Lu4Co2Sn5 (C2/m)

Lu4Co2Sn5 was modelled from Y4Co2Sn5 (C2/m; itself a constructed crystal) by replacing Y by Lu.

Our DFT code relaxed the cell in r2SCAN, with our DFT code's soft PAW datasets, plane waves to 500 eV, Gaussian smearing of 0.1 eV. That geometry also served for the hybrid HSE06 (our DFT code). A copy was also relaxed with PBEsol (our DFT code) and the machine-learned potential MACE-MPA-0.

Computing times, on virtual CPUs of a shared AMD EPYC server
Method | k-points | One run
r2SCAN (our DFT code) | 7×7×7 | 2.5 min on 2 CPUs
r2SCAN (GPAW) | 7×7×7 | not given
PBEsol (our DFT code) | 7×7×7 | 2.5 min on 2 CPUs
r2SCAN (our DFT code, second run) | 7×7×7 | 98 s on 2 CPUs
HSE06 (our DFT code) | 7×7×7 | 1.9 min on 16 CPUs
HSE12s (our DFT code) | 7×7×7 | 4.3 min on 16 CPUs
MACE-MPA-0 | n/a | under 1 s on 1 CPU
PBEsol+DMFT (w2dynamics) | 8×8×8 | not given
One run is the wall time to compute the 11-atom cell from scratch, at fixed geometry with those k-points, plus any analysis of its bands, orbitals and charges, which differs between methods. DMFT's k-points and times are for primitive cells, which can have fewer atoms, and one run covers its bands and all the iterations of its loop.

The properties listed below are for a state with no moment on Co. HSE06 tends to make a metal's bands too wide and its moments too large, so a GGA is often nearer to measurement. The density of states is a broadened average over interpolated bands, and can be 20% or more from the value at the Fermi level itself.

The crystal is monoclinic (C2/m). Its primitive cell in extended XYZ format, in Å:
11
Lattice="0 0 -4.3083 -4.4904 -5.0781 2.1542 -6.5512 5.1443 2.1542" pbc="T T T"
Co -8.662 0.861 0
Co -2.38 -0.795 0
Lu -4.435 -1.472 -2.154
Lu -6.606 1.538 2.154
Lu -2.141 1.162 -2.154
Lu -8.901 -1.096 2.154
Sn 0 0 0
Sn -7.82 3.332 0
Sn -3.221 -3.265 0
Sn -6.732 -0.824 0
Sn -4.309 0.89 0

At 0 K, PBEsol finds no imaginary vibration at the zone centre.

Property | r2SCAN | HSE06 | PBEsol | MACE-MPA-0
Formation energy (eV/atom) | −0.494 | n/a | −0.555 | −0.529
Volume per atom (Å³) | 22.08 | n/a | 21.54 | 22.38
Bulk modulus (GPa) | n/a | n/a | n/a | 75
Density of states within 0.4 eV of E_F (states/eV per atom) | 0.54 | 0.40 | 0.60 | n/a
Highest phonon at Γ (cm⁻¹) | n/a | n/a | 261 | 235

It has no band gap in r2SCAN. It has none in HSE06 or HSE12s either. Dynamical mean-field theory (PBEsol+DMFT in w2dynamics; U = 7.3 eV and J = 0.88 eV on Co d; no 4f states) describes the paramagnet at 600 K. Such results depend on U and J. The paramagnet is a Fermi liquid. It has a mass enhancement of 1.3 and no large unscreened d moment.